Relaxed structures: Pn-3m SiC2N4(110) on I-42d CuGaSe2(110)

2 cells of SiC2N4(110) on 3 of CuGaSe2(110), with [001] along [1-11]; the film is strained by +3.2% and +1.8% in the plane and −3.7% along its normal. The learned potential PET-MAD placed the film on the substrate, for up to three pairs of terminations. DFT then relaxed up to 6 Å on each side of the interface, with the rest of the substrate held and the rest of the film rigid, and the same atoms of each slab alone.

The interface (32 C, 36 Cu, 36 Ga, 64 N, 72 Se and 16 Si atoms), relaxed in r2SCAN+rVV10:
256
Lattice="6.7912 0 0 0.2424 19.2926 0 0 0 53.76" pbc="T T F"
Se 3.39 2.473 6.89
Se 1.207 8.904 6.89
Se 5.816 15.335 6.89
Se 5.645 5.7 7.232
Se 3.462 12.131 7.232
Se 1.279 18.562 7.232
Ga 3.076 0.388 7.81
Cu 5.298 3.41 7.836
Ga 0.893 6.819 7.81
Cu 3.115 9.841 7.836
Ga 5.502 13.249 7.81
Cu 0.932 16.271 7.836
Cu 2.5 3.028 9.032
Cu 0.317 9.459 9.032
Cu 4.925 15.889 9.032
Ga 6.724 0.004 9.229
Se 0.097 2.422 9.245
Se 2.306 5.522 9.24
Ga 4.541 6.434 9.229
Se 4.706 8.853 9.245
Se 6.915 11.953 9.24
Ga 2.358 12.865 9.229
Se 2.523 15.284 9.245
Se 4.732 18.384 9.24
Se 3.437 2.401 11.176
Ga 5.724 3.226 11.2
Se 5.72 5.647 11.22
Cu 1.205 6.423 11.185
Se 1.254 8.832 11.176
Ga 3.541 9.657 11.2
Se 3.537 12.078 11.22
Cu 5.814 12.854 11.185
Se 5.863 15.263 11.176
Ga 1.358 16.087 11.2
Se 1.354 18.509 11.22
Cu 3.631 19.285 11.185
Cu 0 0 13.179
Se 6.813 2.399 13.194
Ga 2.304 3.215 13.179
Se 2.343 5.639 13.164
Cu 4.608 6.431 13.179
Se 4.63 8.83 13.194
Ga 0.121 9.646 13.179
Se 0.16 12.07 13.164
Cu 2.425 12.862 13.179
Se 2.447 15.261 13.194
Ga 4.729 16.077 13.179
Se 4.769 18.501 13.164
Se 5.721 5.615 15.141
Se 3.538 12.045 15.141
Se 1.355 18.476 15.141
Ga 3.396 0 15.157
Se 3.435 2.424 15.172
Cu 5.7 3.215 15.157
Ga 1.213 6.431 15.157
Se 1.252 8.855 15.172
Cu 3.517 9.646 15.157
Ga 5.821 12.862 15.157
Se 5.86 15.286 15.172
Cu 1.334 16.077 15.157
Ga 0 0 17.134
Se 0.039 2.424 17.119
Cu 2.304 3.215 17.134
Se 2.326 5.615 17.15
Ga 4.608 6.431 17.134
Se 4.647 8.855 17.119
Cu 0.121 9.646 17.134
Se 6.934 12.045 17.15
Ga 2.425 12.862 17.134
Se 2.465 15.286 17.119
Cu 4.729 16.077 17.134
Se 4.751 18.476 17.15
Cu 3.396 0 19.112
Se 3.417 2.399 19.097
Ga 5.7 3.215 19.112
Se 5.739 5.639 19.128
Cu 1.213 6.431 19.112
Se 1.234 8.83 19.097
Ga 3.517 9.646 19.112
Se 3.556 12.07 19.128
Cu 5.821 12.862 19.112
Se 5.842 15.261 19.097
Ga 1.334 16.077 19.112
Se 1.373 18.501 19.128
Cu 0 0 21.09
Se 6.813 2.399 21.106
Ga 2.304 3.215 21.09
Se 2.343 5.639 21.075
Cu 4.608 6.431 21.09
Se 4.63 8.83 21.106
Ga 0.121 9.646 21.09
Se 0.16 12.07 21.075
Cu 2.425 12.862 21.09
Se 2.447 15.261 21.106
Ga 4.729 16.077 21.09
Se 4.769 18.501 21.075
Ga 3.396 0 23.068
Se 3.435 2.424 23.084
Cu 5.7 3.215 23.068
Se 5.721 5.615 23.053
Ga 1.213 6.431 23.068
Se 1.252 8.855 23.084
Cu 3.517 9.646 23.068
Se 3.538 12.045 23.053
Ga 5.821 12.862 23.068
Se 5.86 15.286 23.084
Cu 1.334 16.077 23.068
Se 1.355 18.476 23.053
Se 6.803 2.416 25.03
Cu 2.265 3.228 25.029
Ga 4.62 6.441 25.039
Se 4.602 8.864 25.038
Cu 6.867 9.66 25.005
Ga 2.417 12.871 25.044
Se 2.501 15.283 25.005
Se 2.33 5.629 25.081
Se 6.907 12.055 25.117
Cu 4.762 16.075 25.054
Se 4.775 18.467 25.051
Ga 0.271 19.271 25.061
Se 3.399 2.285 26.923
Ga 5.625 3.215 27.008
Se 5.785 5.637 27.015
Se 1.139 8.769 26.961
Ga 3.416 9.605 27.032
Se 5.926 15.274 26.979
Se 1.466 18.482 27.014
Se 3.485 12.042 27.078
Cu 5.741 12.9 27.079
Ga 1.433 16.045 27.051
Cu 3.803 19.158 27.12
Cu 1.374 6.316 27.217
Cu 6.385 0.112 28.408
Ga 1.973 3.5 28.36
Cu 4.144 6.538 28.424
Cu 2.031 13.04 28.648
Ga 6.684 9.618 28.839
Ga 4.857 16.241 28.917
Se 6.729 2.4 29.005
Se 2.581 15.295 29.021
Se 4.431 8.82 29.052
Se 4.651 18.567 29.229
Se 2.255 5.559 29.318
Se 6.743 12.051 29.272
N 0.763 9.032 30.377
N 5.939 15.589 30.371
C 1.374 8.252 31.023
C 6.864 16.023 30.992
Si 5.934 12.079 31.466
N 4.56 13.059 31.573
N 1.968 7.422 31.713
N 0.992 16.481 31.669
N 5.457 10.547 32.01
C 3.99 14.052 31.952
N 3.37 17.763 32.319
C 4.824 9.607 32.411
N 3.372 15 32.365
C 3.745 18.881 32.375
N 3.844 0.77 32.459
N 0.366 12.649 32.507
Si 2.39 16.345 32.531
N 3.953 3.54 32.615
Si 4.698 2.102 32.745
C 3.9 4.759 32.791
N 4.251 8.648 32.878
N 3.825 5.923 32.995
Si 3.049 7.478 32.956
N 6.185 1.989 33.439
C 0.863 12.618 33.612
C 0.295 2.497 34.088
N 1.954 16.467 34.199
N 2.174 7.625 34.428
C 0.878 16.946 34.488
C 0.973 7.661 34.616
N 1.207 2.962 34.704
N 1.367 12.636 34.705
N 6.569 7.704 34.802
N 6.607 17.465 34.756
C 3.769 0.539 36.109
N 3.053 1.506 36.109
Si 2.19 2.97 36.107
N 3.099 4.412 36.105
C 3.844 5.362 36.107
N 4.588 6.308 36.113
Si 5.481 7.759 36.105
N 4.629 9.233 36.103
C 3.891 10.185 36.109
N 3.174 11.152 36.109
Si 2.311 12.616 36.107
N 3.22 14.058 36.105
C 3.966 15.008 36.107
N 4.709 15.954 36.113
Si 5.603 17.405 36.105
N 4.751 18.879 36.103
N 1.215 2.984 37.476
N 6.463 7.748 37.469
N 1.336 12.63 37.476
N 6.584 17.394 37.469
C 0.404 2.957 38.364
C 0.473 7.778 38.365
C 0.526 12.603 38.364
C 0.594 17.424 38.365
N 6.385 2.921 39.253
N 1.276 7.804 39.26
N 6.507 12.568 39.253
N 1.397 17.45 39.26
C 3.784 0.539 40.63
N 4.528 1.484 40.636
Si 5.421 2.936 40.628
N 4.569 4.41 40.627
C 3.83 5.362 40.632
N 3.113 6.329 40.632
Si 2.25 7.793 40.63
N 3.159 9.235 40.628
C 3.905 10.185 40.63
N 4.649 11.131 40.636
Si 5.542 12.582 40.628
N 4.69 14.056 40.627
C 3.951 15.008 40.632
N 3.235 15.975 40.632
Si 2.372 17.439 40.63
N 3.28 18.881 40.628
N 6.402 2.925 41.992
N 1.276 7.807 41.999
N 6.523 12.571 41.992
N 1.397 17.453 41.999
C 0.708 3.183 42.403
C 0.829 12.83 42.403
C 0.328 7.586 42.677
C 0.449 17.233 42.677
N 1.82 3.446 42.807
N 1.941 13.092 42.807
N 6.16 7.263 43.387
N 6.281 16.909 43.387
N 4.917 0.121 43.982
Si 4.917 8.148 44.005
N 5.038 9.767 43.982
Si 5.039 17.795 44.005
C 4.258 1.164 44.165
C 4.38 10.81 44.165
N 3.724 2.204 44.29
N 3.846 11.85 44.29
Si 2.498 3.403 44.382
Si 2.619 13.049 44.382
N 3.326 4.926 44.517
N 3.447 14.572 44.517
C 3.509 6.085 44.579
C 3.63 15.731 44.579
N 3.651 7.329 44.665
N 3.772 16.975 44.665
N 1.458 3.06 45.574
N 1.58 12.706 45.574
C 0.446 3.438 46.23
C 0.567 13.084 46.23
N 6.28 3.749 46.85
N 6.401 13.395 46.85

The strained slab of Pn-3m SiC2N4(110) alone (32 C, 64 N and 16 Si atoms), relaxed in r2SCAN+rVV10:
112
Lattice="6.7912 0 0 0.2424 19.2926 0 0 0 30.24" pbc="T T F"
N 1.74 18.082 7.527
N 6.773 11.882 7.71
N 4.989 14.318 7.669
C 0.615 10.854 7.842
C 0.914 19.041 7.817
N 1.247 9.802 7.887
C 4.433 15.363 8.018
N 6.714 0.623 8.077
N 2.766 7.25 8.286
N 3.89 16.392 8.31
Si 5.699 13.024 8.487
C 3.278 6.196 8.57
Si 2.821 17.686 8.701
N 3.772 5.1 8.817
Si 2.365 8.879 8.797
N 3.835 9.689 8.95
N 3.774 2.269 9.043
C 4.138 10.865 9.02
C 3.691 1.022 9.052
N 4.468 12.017 9.133
N 3.788 19.142 9.091
Si 4.513 3.685 9.249
N 6.566 13.715 9.777
N 5.971 3.853 9.998
N 2.072 17.307 10.222
N 1.726 8.629 10.35
C 0.596 13.164 10.474
C 0.164 3.429 10.595
C 0.678 8.174 10.745
C 0.96 17.373 10.7
N 6.444 7.679 11.146
N 1.415 12.583 11.135
N 1.154 3.092 11.175
N 6.646 17.403 11.201
C 3.786 0.565 12.54
N 3.069 1.531 12.541
Si 2.206 2.996 12.539
N 3.115 4.437 12.537
C 3.861 5.388 12.539
N 4.604 6.334 12.544
Si 5.497 7.785 12.537
N 4.646 9.259 12.535
C 3.907 10.211 12.54
N 3.19 11.178 12.541
Si 2.327 12.642 12.539
N 3.236 14.084 12.537
C 3.982 15.034 12.539
N 4.726 15.98 12.544
Si 5.619 17.431 12.537
N 4.767 18.905 12.535
N 1.231 3.01 13.908
N 6.479 7.774 13.901
N 1.352 12.656 13.908
N 6.6 17.42 13.901
C 0.421 2.983 14.796
C 0.489 7.804 14.797
C 0.542 12.629 14.796
C 0.611 17.45 14.797
N 6.402 2.947 15.684
N 1.292 7.83 15.692
N 6.523 12.594 15.684
N 1.413 17.476 15.692
C 3.8 0.565 17.062
N 4.544 1.51 17.068
Si 5.437 2.961 17.06
N 4.585 4.436 17.058
C 3.846 5.388 17.063
N 3.13 6.354 17.064
Si 2.267 7.819 17.062
N 3.175 9.261 17.06
C 3.921 10.211 17.062
N 4.665 11.157 17.068
Si 5.558 12.608 17.06
N 4.706 14.082 17.058
C 3.967 15.034 17.063
N 3.251 16.001 17.064
Si 2.388 17.465 17.062
N 3.297 18.907 17.06
N 6.418 2.95 18.424
N 1.292 7.833 18.431
N 6.54 12.597 18.424
N 1.413 17.479 18.431
C 0.724 3.209 18.835
C 0.845 12.856 18.835
C 0.344 7.612 19.109
C 0.466 17.258 19.109
N 1.836 3.472 19.238
N 1.957 13.118 19.238
N 6.176 7.288 19.819
N 6.297 16.935 19.819
N 4.933 0.146 20.414
Si 4.934 8.174 20.437
N 5.055 9.793 20.414
Si 5.055 17.821 20.437
C 4.275 1.19 20.597
C 4.396 10.836 20.597
N 3.741 2.23 20.722
N 3.862 11.876 20.722
Si 2.514 3.429 20.814
Si 2.635 13.075 20.814
N 3.342 4.952 20.949
N 3.463 14.598 20.949
C 3.525 6.11 21.011
C 3.646 15.757 21.011
N 3.667 7.355 21.097
N 3.789 17.001 21.097
N 1.475 3.086 22.005
N 1.596 12.732 22.005
C 0.462 3.464 22.662
C 0.584 13.11 22.662
N 6.296 3.775 23.282
N 6.418 13.421 23.282
